Relaxed structures from a DFT study of interstitial H near the interface of amorphous HfO2 on amorphous SiO2

They can include metastable forms and reference structures, such as a clean host or a free molecule. Learned potentials proposed many of the starting structures, and made any amorphous part.

A periodic cell (HHf40O150Si35, net moment 1 μB), relaxed in HSE06:
226
Lattice="11 0 0 0 11 0 0 0 24.3671" pbc="T T T"
O 7.049 3.648 0.085
Hf 8.067 7.329 0.146
Si 8.024 2.341 0.182
Hf 3.322 10.737 0.228
O 0.798 8.681 0.484
O 1.232 3.245 0.557
O 7.063 1.208 0.902
Hf 4.357 7.588 0.902
O 9.345 2.777 1.06
Hf 10.636 4.619 1.128
O 6.274 8.001 1.236
O 1.625 0.235 1.27
Hf 10.836 10.299 1.29
O 8.778 5.753 1.398
O 9.06 8.676 1.415
Hf 7.304 10.064 1.486
O 3.99 0.863 1.864
O 3.46 9.259 1.869
O 9.088 0.121 1.965
Hf 2.242 2.088 2.077
O 0.656 5.885 2.302
O 4.19 3.345 2.488
O 3.461 6.688 2.471
Hf 5.674 1.928 2.66
O 7.423 2.935 2.918
O 5.865 10.788 2.913
O 0.251 1.491 2.961
O 0.248 9.091 2.963
Hf 9.307 1.857 3.094
Hf 7.935 4.886 3.111
O 9.871 4.099 3.193
Hf 1.677 7.614 3.25
O 7.606 9.173 3.32
O 1.637 3.519 3.41
O 5.989 5.423 3.536
Hf 9.385 8.282 3.452
Hf 3.742 10.443 3.501
Hf 3.992 5.037 3.65
O 2.595 1.016 3.934
O 8.327 6.645 4.159
Hf 0.407 4.999 4.325
O 8.259 0.572 4.368
O 10.942 7.11 4.469
O 2.791 8.767 4.465
O 5.401 1.706 4.604
O 2.217 5.989 4.597
Hf 6.708 10.131 4.845
Hf 1.159 1.993 4.991
O 10.049 2.312 5.176
O 4.719 10.197 5.205
O 3.888 3.895 5.324
O 7.793 4.391 5.256
O 6.185 8.214 5.42
O 9.323 9.034 5.367
O 4.542 6.31 5.54
Hf 6.615 6.255 5.463
O 0.345 0.16 5.699
O 1.29 3.893 5.818
O 10.214 5.312 6.039
Hf 9.268 0.338 6.093
Hf 4.174 8.381 6.145
Hf 4.469 2.198 6.296
Hf 9.889 7.293 6.326
Hf 9.13 3.62 6.541
H 6.199 4.425 6.55
O 2.468 1.677 6.617
Hf 2.776 5.184 6.595
O 7.363 10.639 6.697
O 7.993 6.691 6.999
O 8.416 1.835 7.138
O 0.523 8.035 7.201
Hf 0.915 10.062 7.232
O 2.873 9.801 7.259
O 3.142 7.055 7.433
O 4.956 0.608 7.509
O 5.965 2.921 7.546
O 9.881 10.322 7.775
O 5.109 8.738 7.916
O 0.02 3.038 8.007
O 3.453 3.722 7.95
O 1.275 5.497 8.044
Hf 6.839 0.953 8.214
O 8.808 4.269 8.431
O 5.666 5.771 8.383
Hf 1.846 2.276 8.503
O 0.992 0.434 8.706
Hf 7.729 6.018 8.936
Hf 1.75 7.349 8.927
Hf 4.053 10.405 8.915
Hf 5.159 3.934 9.22
Hf 10.799 4.65 9.216
O 9.725 6.53 9.178
Hf 4.868 7.43 9.4
O 3.393 1.351 9.501
O 8.473 1.078 9.636
O 3.176 8.66 9.62
O 6.119 10.451 9.561
O 0.439 8.891 9.652
Hf 10.169 10.765 9.743
O 6.929 7.605 9.835
O 6.006 2.178 10.028
O 3.401 6.122 10
O 6.941 4.556 10.193
O 1.389 3.538 10.279
O 0.88 6.183 10.525
Hf 8.011 2.857 10.589
O 9.059 9.29 10.66
O 9.841 3.704 10.868
Hf 10.342 7.64 10.885
O 4.014 3.755 10.954
Hf 7.059 9.374 10.982
O 10.858 0.928 11.132
O 5.107 8.399 11.315
O 3.932 10.674 11.296
Hf 4.187 1.741 11.405
Hf 2.521 5.098 11.479
Hf 0.269 2.643 11.887
O 8.901 6.632 11.899
Si 4.175 9.381 12.228
O 7.284 10.892 12.181
O 2.381 1.964 12.362
O 7.896 2.405 12.456
O 0.327 7.861 12.557
O 5.442 1.644 12.901
O 0.985 4.385 12.984
O 3.451 5.912 13.037
O 7.225 8.225 12.991
O 2.898 8.757 12.993
Si 6.986 1.2 13.063
Si 8.349 7.061 13.327
O 5.18 9.774 13.469
O 0.316 1.957 13.776
Si 1.838 1.476 13.851
O 1.948 10.903 13.98
Si 0.026 7.624 14.109
O 7.674 5.873 14.177
Si 6.142 8.689 14.168
O 9.623 4.187 14.282
O 9.424 7.806 14.288
Si 0.215 4.598 14.44
Si 4.301 6.057 14.391
O 5.333 7.329 14.428
Si 2.26 9.393 14.355
O 7.402 0.919 14.596
O 5.051 4.631 14.622
O 0.405 6.177 14.681
O 2.789 2.18 14.921
O 0.919 8.699 14.901
Si 8.378 4.782 15.152
O 7.043 9.389 15.316
O 3.324 9.341 15.564
O 7.206 3.822 15.756
O 0.693 3.912 15.822
O 3.465 6.304 15.774
Si 7.664 10.855 15.757
Si 5.591 3.921 15.979
O 9.221 10.926 16.228
O 4.938 2.466 16.289
Si 3.389 2.022 16.409
O 9.103 5.482 16.409
O 0.308 1.464 16.843
O 3.091 0.543 16.951
Si 3.35 9.968 17.046
O 6.873 0.28 17.09
Si 0.89 2.976 17.116
O 5.062 4.826 17.234
Si 4.204 6.211 17.218
Si 10.012 0.677 17.436
O 2.49 2.957 17.38
O 5.329 7.345 17.464
O 4.793 9.842 17.667
Si 8.943 5.735 17.983
O 2.386 9.113 18.013
O 9.155 1.824 18.224
Si 6.171 10.378 18.204
O 7.643 6.58 18.254
O 3.103 6.504 18.365
O 0.159 3.486 18.474
O 10.22 6.554 18.505
Si 6.445 7.527 18.617
O 7.002 9.045 18.59
O 10.381 10.591 18.582
O 8.718 4.35 18.768
Si 9.688 3.111 19.059
Si 2.61 7.896 19.066
O 5.958 0.269 19.512
O 1.219 7.617 19.762
Si 10.681 7.236 19.883
O 5.903 7.104 20.082
Si 9.901 10.21 20.084
O 3.654 8.372 20.225
O 9.873 8.604 20.214
O 8.43 10.782 20.409
Si 7.018 0.503 20.688
O 9.665 2.863 20.671
O 7.195 2.088 20.823
O 10.475 6.166 21.086
Si 4.73 7.534 21.105
O 10.93 10.89 21.139
Si 8.361 2.845 21.636
O 3.95 6.252 21.703
O 7.821 4.312 22.025
O 6.356 10.928 22.03
O 5.425 8.459 22.261
Si 0.456 0.314 22.596
O 1.019 1.85 22.579
Si 10.693 6.563 22.643
O 1.058 7.494 22.567
O 5.217 4.203 22.683
O 2.621 4.085 22.777
Si 3.893 5.122 22.877
O 1.756 10.264 22.918
O 8.567 2.035 23.039
Si 6.152 9.697 23.016
Si 6.701 4.602 23.169
O 9.448 7.417 23.151
Si 1.994 2.776 23.505
Si 1.621 8.659 23.492
O 6.782 6.129 23.595
O 10.848 5.324 23.675
O 3.201 8.598 23.845
O 7.522 9.312 23.792
O 10.465 10.998 23.799
O 3.112 1.762 24.095
O 3.941 5.91 24.277
O 5.271 10.231 24.281

A periodic cell (HHf40O150Si35, charge -1), relaxed in HSE06:
226
Lattice="11 0 0 0 11 0 0 0 24.3671" pbc="T T T"
O 7.067 3.682 0.072
Hf 8.074 7.372 0.117
Si 8.022 2.355 0.178
Hf 3.309 10.75 0.248
O 0.779 8.698 0.47
O 1.239 3.255 0.566
O 7.049 1.215 0.861
Hf 4.351 7.598 0.93
O 9.35 2.793 1.038
Hf 10.631 4.639 1.138
O 6.273 8.021 1.214
O 1.602 0.255 1.281
O 8.793 5.788 1.317
Hf 10.815 10.305 1.303
O 9.061 8.707 1.403
Hf 7.311 10.101 1.485
O 3.962 0.875 1.881
O 3.475 9.281 1.878
O 9.079 0.162 1.962
Hf 2.212 2.102 2.118
O 0.63 5.905 2.328
O 4.144 3.344 2.501
O 3.425 6.697 2.478
Hf 5.647 1.933 2.661
O 7.39 2.942 2.827
O 5.865 10.804 2.904
O 0.227 1.52 2.985
Hf 7.845 4.922 2.986
O 0.246 9.076 2.957
Hf 9.29 1.911 3.107
O 9.825 4.142 3.153
Hf 1.664 7.597 3.284
O 7.629 9.212 3.312
O 1.587 3.542 3.431
O 5.927 5.484 3.426
Hf 9.379 8.279 3.462
Hf 3.724 10.458 3.523
Hf 3.979 5.043 3.667
O 2.572 1.038 3.963
O 8.295 6.647 4.067
O 8.255 0.61 4.374
Hf 0.336 5.007 4.364
O 10.938 7.108 4.516
O 2.784 8.778 4.47
O 5.395 1.713 4.6
O 2.205 5.988 4.623
Hf 6.714 10.125 4.847
Hf 1.123 2.05 5.018
O 7.675 4.392 5.012
O 9.985 2.425 5.187
O 4.73 10.192 5.196
O 3.868 3.872 5.325
O 6.17 8.198 5.342
O 9.358 9.049 5.353
Hf 6.686 6.234 5.489
O 4.605 6.241 5.592
O 0.311 0.225 5.652
O 1.253 3.935 5.847
O 10.076 5.311 6.049
Hf 9.258 0.405 6.105
Hf 4.196 8.353 6.142
Hf 4.456 2.179 6.3
Hf 9.925 7.349 6.381
Hf 8.83 3.718 6.488
O 2.444 1.658 6.625
Hf 2.776 5.179 6.618
O 7.39 10.63 6.696
O 8.009 7.002 6.956
O 8.364 1.872 7.135
H 7.121 4.93 7.072
O 0.564 8.115 7.225
O 2.918 9.797 7.193
Hf 0.978 10.122 7.15
O 3.119 7.06 7.426
O 4.952 0.549 7.469
O 5.935 2.833 7.561
O 9.95 10.373 7.756
O 5.116 8.7 7.902
O 3.431 3.699 7.956
O 1.247 5.524 8.022
O 0.097 2.952 8.1
Hf 6.816 0.928 8.22
Hf 1.882 2.242 8.543
O 8.887 4.232 8.458
O 5.508 5.742 8.464
O 1.123 0.333 8.732
Hf 7.673 5.945 8.743
Hf 4.037 10.4 8.888
Hf 1.732 7.356 8.956
O 9.682 6.516 9.107
Hf 5.171 3.858 9.209
Hf 10.811 4.618 9.194
Hf 4.847 7.418 9.411
O 3.482 1.361 9.515
O 6.093 10.407 9.547
O 8.484 1.027 9.609
O 3.156 8.691 9.595
O 0.412 8.844 9.725
Hf 10.222 10.689 9.736
O 6.91 7.528 9.806
O 6.034 2.12 10.069
O 6.964 4.488 10.092
O 3.302 6.201 10.062
O 1.43 3.528 10.32
Hf 8.06 2.819 10.536
O 0.814 6.131 10.517
O 9.041 9.25 10.634
O 9.867 3.688 10.88
Hf 10.269 7.553 10.86
Hf 7.047 9.31 10.935
O 4.035 3.765 10.958
O 10.888 0.915 11.086
O 5.09 8.387 11.331
O 3.93 10.681 11.335
Hf 4.23 1.737 11.425
Hf 2.502 5.083 11.483
Hf 0.283 2.621 11.877
O 8.863 6.569 11.928
Si 4.169 9.378 12.242
O 7.248 10.822 12.16
O 2.407 1.958 12.375
O 7.953 2.333 12.407
O 0.285 7.803 12.533
O 5.486 1.64 12.925
Si 7.023 1.154 13.026
O 0.965 4.365 13
O 7.199 8.187 12.994
O 2.882 8.739 12.987
O 3.43 5.878 13.071
Si 8.32 7.028 13.342
O 5.154 9.751 13.507
Si 1.849 1.465 13.849
O 0.322 1.923 13.77
O 1.974 10.895 14.002
Si -0.001 7.599 14.086
O 7.647 5.849 14.212
Si 6.128 8.661 14.171
O 9.608 4.165 14.315
O 9.399 7.781 14.294
Si 2.243 9.371 14.347
Si 0.2 4.585 14.448
Si 4.288 6.031 14.412
O 5.318 7.305 14.451
O 7.466 0.872 14.558
O 5.047 4.609 14.652
O 0.383 6.164 14.696
O 2.785 2.18 14.932
O 0.886 8.692 14.867
Si 8.364 4.764 15.178
O 7.046 9.354 15.316
O 3.29 9.291 15.573
Si 7.678 10.82 15.735
O 7.203 3.795 15.79
O 0.688 3.899 15.83
O 3.462 6.275 15.805
Si 5.588 3.899 16.005
O 9.226 10.883 16.245
O 4.933 2.444 16.315
Si 3.382 2.003 16.415
O 9.082 5.483 16.429
O 0.303 1.446 16.842
O 3.086 0.519 16.943
Si 3.343 9.944 17.038
O 6.866 0.268 17.052
Si 0.886 2.957 17.116
Si 4.214 6.192 17.24
O 5.063 4.802 17.265
Si 10.011 0.657 17.439
O 2.483 2.931 17.393
O 5.349 7.32 17.471
O 4.793 9.821 17.648
Si 8.943 5.726 18.003
O 2.386 9.105 18.027
O 9.149 1.807 18.219
Si 6.17 10.373 18.175
O 7.658 6.578 18.314
O 3.123 6.501 18.394
O 0.156 3.466 18.475
O 10.23 6.537 18.514
Si 6.45 7.528 18.631
O 7.004 9.046 18.577
O 10.392 10.588 18.596
O 8.717 4.332 18.774
Si 9.685 3.092 19.058
Si 2.615 7.894 19.082
O 5.965 0.276 19.476
O 1.221 7.61 19.766
Si 10.684 7.23 19.89
O 5.896 7.123 20.096
Si 9.902 10.207 20.095
O 3.648 8.385 20.241
O 9.876 8.6 20.214
O 8.425 10.774 20.404
Si 7.013 0.505 20.666
O 9.668 2.845 20.668
O 7.197 2.09 20.798
O 10.483 6.163 21.093
Si 4.724 7.549 21.123
O 10.924 10.893 21.151
Si 8.356 2.843 21.626
O 3.945 6.263 21.714
O 7.821 4.315 21.997
O 6.331 10.937 21.997
O 5.418 8.476 22.27
Si 0.455 0.325 22.609
O 1.013 1.863 22.587
Si 10.709 6.577 22.648
O 1.072 7.51 22.556
O 5.228 4.221 22.676
O 2.631 4.091 22.79
Si 3.901 5.131 22.89
O 1.758 10.277 22.92
O 8.551 2.039 23.028
Si 6.138 9.727 23.014
O 9.466 7.448 23.13
Si 6.716 4.627 23.15
Si 1.999 2.781 23.518
Si 1.621 8.672 23.495
O 6.803 6.158 23.552
O 10.872 5.345 23.677
O 10.459 0.01 23.805
O 7.517 9.354 23.777
O 3.197 8.602 23.862
O 3.119 1.757 24.076
O 3.961 5.918 24.288
O 5.254 10.27 24.265

A periodic cell (HHf80O300Si70, charge +2, net moment 1 μB), relaxed in HSE06:
451
Lattice="11 11 0 -11 11 0 0 0 24.3671" pbc="T T T"
O -3.971 14.695 0.09
O 6.99 14.672 0.067
Hf -2.965 18.351 0.123
Hf -3.003 7.375 0.151
Hf -7.743 10.758 0.246
Hf 3.323 10.795 0.201
Si -3.02 13.379 0.184
Si 7.965 13.375 0.177
O 0.729 19.646 0.43
O 1.12 3.269 0.573
O 0.842 8.76 0.618
O 1.206 14.284 0.618
Hf 4.348 7.652 0.821
Hf -6.699 7.608 0.901
O -3.985 12.276 0.949
O 7.023 12.258 0.952
O -1.73 2.814 1.079
Hf -0.466 4.652 1.125
O -1.703 13.809 1.075
Hf -0.432 15.632 1.115
O -4.798 8.035 1.221
O 6.258 8.042 1.204
Hf -0.268 21.238 1.21
O -9.483 11.206 1.27
O 1.657 11.3 1.279
O -1.999 8.722 1.409
Hf -0.165 10.437 1.401
O -1.965 19.706 1.389
O -2.304 5.848 1.525
Hf -3.759 10.108 1.488
Hf 7.251 10.078 1.478
O -2.266 16.832 1.487
O 3.49 9.324 1.82
O -7.612 9.289 1.89
O -7.1 11.936 1.911
O 3.997 11.919 1.874
O -1.994 11.148 1.996
O 9.041 11.124 1.958
Hf -8.92 13.029 2.061
Hf 2.254 13.113 2.094
O 0.657 5.852 2.269
O 0.653 16.825 2.31
O 3.46 6.773 2.419
O 4.141 14.393 2.548
O -6.674 14.539 2.542
O 3.441 17.707 2.497
Hf -5.37 13.011 2.7
Hf 5.649 12.968 2.706
O -5.204 10.817 2.93
O 5.843 10.801 2.936
O 0.155 12.38 2.929
O 0.219 20.087 2.924
O 0.169 1.526 2.985
O 0.175 9.148 3.012
O -3.624 14.032 3.002
O 7.376 14.019 3.005
Hf -1.784 1.867 3.085
Hf -1.784 12.879 3.107
O -1.169 4.123 3.228
Hf 1.595 7.644 3.176
O -1.171 15.101 3.218
Hf -3.073 15.982 3.219
Hf -3.093 4.972 3.261
O 7.548 9.124 3.296
O -3.493 9.151 3.304
Hf 1.664 18.646 3.258
Hf -1.695 8.303 3.409
Hf -1.646 19.295 3.425
O 1.654 3.454 3.47
Hf 3.746 10.442 3.475
Hf -7.291 10.478 3.511
Hf 4.105 5.261 3.604
O 1.545 14.416 3.573
O -4.942 16.64 3.633
O -5.014 5.509 3.674
Hf 4.022 16.102 3.699
O -8.52 11.971 3.949
O 2.522 11.953 3.904
Hf 0.399 4.995 4.294
Hf 0.369 16.002 4.282
O -2.571 17.663 4.344
O -2.664 6.691 4.359
O -0.09 7.102 4.369
O 2.78 8.741 4.404
O -2.841 11.603 4.375
O 8.177 11.567 4.352
O -0.037 18.118 4.412
O -8.239 8.763 4.498
H 2.985 3.435 4.55
O 2.209 5.998 4.552
O -5.69 12.729 4.638
O 5.318 12.711 4.626
O 2.2 16.945 4.63
Hf -4.344 10.123 4.845
Hf 6.674 10.077 4.848
Hf 1.042 1.935 5.013
Hf 1.086 12.829 4.994
O 3.696 3.793 5.141
O -1.047 2.3 5.19
O -6.331 10.211 5.237
O 4.685 10.166 5.212
O -0.992 13.285 5.173
O -1.744 9.098 5.313
O -1.706 20.075 5.322
O 6.111 8.141 5.434
O 3.865 14.915 5.357
O -3.332 15.437 5.436
O -3.341 4.448 5.463
O -4.857 8.203 5.482
O 4.515 6.127 5.598
O 4.483 17.325 5.599
Hf -4.44 6.25 5.734
O -10.742 11.14 5.715
O 0.272 11.079 5.721
Hf -4.415 17.218 5.739
O 1.235 3.869 5.815
O 1.291 14.836 5.846
O -0.811 5.302 5.994
O -0.772 16.267 5.994
Hf 4.107 8.369 6.117
Hf -1.814 11.305 6.093
Hf 9.176 11.345 6.095
Hf -1.173 7.295 6.197
Hf -6.858 8.42 6.171
Hf -1.13 18.289 6.211
Hf 4.448 13.208 6.35
Hf -6.555 13.127 6.392
Hf -1.899 3.625 6.592
Hf 2.69 5.162 6.576
O -8.593 12.638 6.63
O 2.429 12.639 6.603
Hf -1.894 14.598 6.57
Hf 2.85 16.234 6.632
O 7.291 10.65 6.688
O -3.719 10.671 6.697
O -2.928 6.801 7.082
O 0.45 8.016 7.127
O -2.902 17.797 7.067
O 0.486 19.054 7.125
O -2.594 12.827 7.176
O 8.359 12.845 7.164
Hf 0.796 10.042 7.321
Hf 0.809 21.09 7.286
O 3.093 7.032 7.357
O -8.237 9.709 7.4
O 2.761 9.716 7.35
O 4.892 11.561 7.529
O 3.248 18.041 7.534
O -6.112 11.555 7.551
O -5.076 13.88 7.56
O 5.908 13.889 7.6
O 3.475 3.697 7.837
O -1.23 10.308 7.796
O 9.796 10.344 7.792
O 0.094 14.151 7.827
O 5.07 8.716 7.875
O -5.907 8.793 7.93
O 3.432 14.703 7.944
O 0.009 3.059 8.019
O 1.274 5.488 8.035
O 1.285 16.563 7.972
O -5.141 5.78 8.065
O -5.115 16.788 8.063
Hf 6.763 11.991 8.24
Hf -4.218 11.985 8.251
Hf 1.825 2.252 8.517
O -2.182 4.266 8.493
Hf 1.861 13.245 8.506
O -2.144 15.275 8.457
O -10.118 11.494 8.731
O 0.831 11.522 8.701
Hf 1.692 7.402 8.788
Hf 1.692 18.451 8.803
Hf 4.045 10.326 8.937
Hf -3.188 6.051 8.975
Hf -6.969 10.335 8.998
Hf -3.168 17.052 8.963
Hf -5.862 15.021 9.216
Hf -0.137 15.668 9.2
O -1.166 17.515 9.242
Hf -0.173 4.631 9.262
O -1.179 6.499 9.258
Hf -6.087 7.373 9.338
Hf 5.131 15.012 9.256
Hf 4.943 7.371 9.352
O 0.456 8.95 9.547
O -7.651 12.299 9.503
O 3.333 12.257 9.489
O 3.212 8.462 9.642
O 6.103 10.436 9.578
O -4.894 10.479 9.614
O 0.441 19.963 9.571
O -7.803 8.494 9.703
O -2.56 12.145 9.657
O 8.431 12.139 9.658
O -4.059 7.618 9.801
O 6.967 7.615 9.807
Hf -0.933 10.837 9.765
Hf 10.081 10.847 9.767
O 3.82 5.78 9.879
O 3.849 16.775 9.948
O -5.008 13.233 10.021
O 5.974 13.207 10.05
O -4.114 4.633 10.194
O 1.384 14.531 10.218
O -4.103 15.641 10.17
O 1.404 3.545 10.287
O 1.102 6.271 10.486
O 1.096 17.268 10.462
Hf -3.016 13.927 10.597
Hf 7.983 13.92 10.602
O -1.919 9.273 10.659
O 9.079 9.29 10.668
O -1.137 14.711 10.836
O -1.147 3.706 10.906
Hf -0.573 7.685 10.888
Hf -0.575 18.698 10.892
Hf -3.935 9.357 11.009
Hf 7.067 9.366 11.009
O 3.984 14.622 11.004
O -6.989 14.654 10.986
O -0.177 0.934 11.182
O 3.91 10.572 11.244
O -0.181 11.912 11.179
O 5.137 8.329 11.285
O -5.866 8.352 11.281
O -7.107 10.595 11.271
Hf 2.618 5.083 11.448
Hf -6.809 12.684 11.402
Hf 4.194 12.653 11.397
Hf 2.625 16.072 11.467
O -2.031 6.638 11.84
Hf 0.295 2.642 11.932
Hf 0.283 13.638 11.882
O -2.019 17.657 11.866
Si -6.808 9.311 12.211
Si 4.189 9.3 12.201
O -3.617 10.897 12.162
O 7.348 10.905 12.164
O 2.366 12.895 12.329
O -8.612 12.911 12.371
O -3.128 13.443 12.448
O 7.846 13.447 12.457
O 0.369 7.832 12.574
O 0.387 18.896 12.561
O -5.54 12.564 12.877
O 5.431 12.559 12.9
O 1.058 15.372 12.937
O 1.032 4.377 13.006
O 3.524 5.93 12.981
O -3.723 8.197 12.951
O 7.276 8.214 12.971
O -8.049 8.704 13.037
O 2.917 8.713 12.992
Si -3.979 12.187 13.049
O 3.51 16.897 13.018
Si 6.997 12.195 13.061
Si -2.607 7.019 13.277
Si -2.587 18.059 13.301
O -5.754 9.74 13.398
O 5.229 9.734 13.398
O 0.347 1.954 13.812
Si 1.834 12.441 13.833
O 0.327 12.98 13.771
O 1.894 10.863 13.933
Si -9.141 12.431 13.871
O -9.063 10.854 13.969
O -3.299 5.809 14.078
Si 0.056 7.588 14.13
Si -4.806 8.661 14.132
O -3.268 16.861 14.126
Si 0.083 18.614 14.112
Si 6.192 8.683 14.152
O -1.325 15.183 14.218
O -1.551 7.746 14.268
Si 2.26 9.373 14.338
O -1.521 18.796 14.275
O -1.333 4.19 14.385
Si 4.345 6.064 14.364
O -5.607 7.302 14.382
O 5.386 7.328 14.432
Si -8.693 9.367 14.387
Si 0.269 15.574 14.401
Si 4.354 17.038 14.386
Si 0.269 4.577 14.484
O -3.559 11.915 14.58
O 7.434 11.924 14.588
O -5.91 15.636 14.577
O 5.067 15.598 14.626
O 0.465 17.152 14.629
O 0.456 6.157 14.717
O 0.934 8.676 14.915
O -8.165 13.102 14.937
O 2.803 13.125 14.899
O 0.981 19.653 14.942
Si -2.567 15.769 15.106
Si -2.626 4.807 15.172
O -3.917 9.369 15.274
O 7.097 9.399 15.282
O 3.35 9.356 15.516
O -7.62 9.366 15.587
O 3.473 6.299 15.725
Si 7.745 10.855 15.736
O -3.751 14.829 15.711
O -3.781 3.818 15.764
Si -3.357 10.847 15.751
O 0.722 14.904 15.793
O 3.55 17.332 15.776
O 0.755 3.894 15.864
Si -5.363 14.94 15.94
Si 5.6 14.881 15.988
O 9.316 10.936 16.159
O -5.995 13.482 16.247
O -1.829 10.916 16.296
O 4.938 13.424 16.28
O -2.044 5.657 16.416
Si -7.525 13.006 16.415
Si 3.38 12.993 16.402
O -1.836 16.445 16.372
O 0.269 12.477 16.832
O 0.408 1.423 16.859
Si 3.384 9.961 17.008
O -4.263 11.244 17.018
O -7.736 11.538 17.017
O 3.047 11.524 16.955
Si 0.974 2.941 17.149
Si -7.617 9.949 17.091
O 7.018 11.252 17.11
Si 0.879 13.976 17.104
Si 4.167 6.194 17.194
O -5.912 15.849 17.183
O 5.052 15.768 17.245
Si 4.319 17.222 17.21
O 2.577 2.941 17.383
O -5.426 7.229 17.386
Si 10.084 11.648 17.41
O 2.479 13.94 17.361
O 5.216 7.378 17.524
O 4.868 9.903 17.524
Si -1.009 11.694 17.465
O -6.222 9.662 17.788
Si -2.106 16.732 17.929
Si -2.014 5.763 18.019
O 2.459 9.07 17.977
O -8.671 9.15 18.015
O -3.461 17.529 18.069
O -1.761 1.788 18.218
Si -4.84 10.328 18.193
Si 6.222 10.362 18.17
O -1.879 12.841 18.237
O 3.033 6.432 18.327
O 3.259 17.616 18.359
O 0.257 3.421 18.524
O -0.679 6.536 18.489
O -3.911 9.051 18.54
O 10.396 10.531 18.544
O 0.134 14.505 18.45
O -0.892 17.606 18.492
O -3.228 6.575 18.619
Si 6.413 7.493 18.6
O 6.989 9.002 18.595
O -0.601 10.646 18.63
O -2.185 4.306 18.665
Si -4.473 7.535 18.654
O -2.313 15.369 18.755
Si 2.638 7.856 19.037
Si -1.244 3.08 19.053
Si -1.336 14.137 19.054
Si 2.598 18.931 19.06
O -5.036 11.243 19.487
O 5.966 11.253 19.472
O 1.209 18.495 19.671
O 1.264 7.652 19.798
Si -0.278 7.256 19.874
Si -0.342 18.222 19.863
O 5.966 7.048 20.098
O -5.193 7.238 20.07
Si -1.103 10.227 20.114
Si 9.914 10.21 20.057
O 3.729 8.328 20.155
O -1.096 8.619 20.197
O -7.47 8.448 20.296
O -1.08 19.612 20.253
O -2.589 10.767 20.436
O 8.437 10.774 20.374
Si 7.024 11.496 20.647
O -1.346 2.878 20.672
Si -3.998 11.502 20.676
O -1.361 13.898 20.67
O -3.821 13.088 20.803
O 7.191 13.08 20.796
O -0.518 6.209 21.096
Si 4.764 7.502 21.085
Si -6.352 7.61 21.118
O 10.935 10.934 21.094
O -0.558 17.154 21.071
O -0.122 10.916 21.212
Si -2.664 2.856 21.619
Si -2.674 13.861 21.625
O 3.943 6.245 21.687
O 3.904 17.301 21.709
O -3.226 4.318 22.001
O 6.353 10.92 21.988
O -4.69 10.961 22.021
O -3.233 15.322 22.01
O 5.422 8.443 22.262
O -5.647 8.502 22.299
O 1.036 18.501 22.523
O 0.971 1.88 22.584
Si -10.577 11.34 22.566
O 0.965 12.9 22.643
Si -0.336 17.574 22.619
Si -0.383 6.626 22.653
O 0.972 7.569 22.656
Si 0.4 11.364 22.66
O -5.83 15.203 22.709
O 5.167 15.24 22.662
O 2.566 4.114 22.812
O 2.563 15.139 22.802
Si 3.855 5.136 22.878
O -9.279 10.29 22.918
Si 3.851 16.163 22.871
Si 6.148 9.704 22.985
Si -4.913 9.75 23.024
O 1.708 10.326 22.982
O -2.477 13.061 23.044
O 8.521 13.059 23.042
Si -4.343 4.623 23.143
O -1.639 7.474 23.138
O -1.576 18.43 23.138
Si -4.34 15.619 23.161
Si 1.915 2.815 23.528
Si 1.956 13.831 23.541
Si 1.582 19.669 23.457
O -4.241 6.143 23.591
Si 1.571 8.723 23.565
O -4.249 17.149 23.585
O -0.272 5.38 23.694
O 10.409 11.001 23.746
O -0.205 16.344 23.678
O 3.175 8.658 23.809
O 7.514 9.335 23.779
O -3.549 9.362 23.813
O -7.848 8.632 23.859
O -0.564 11.049 23.887
O 3.097 12.837 24.125
O -7.997 12.796 24.171
O 3.904 5.954 24.261
O -5.792 10.311 24.287
O 5.27 10.258 24.253
O 3.908 16.937 24.283
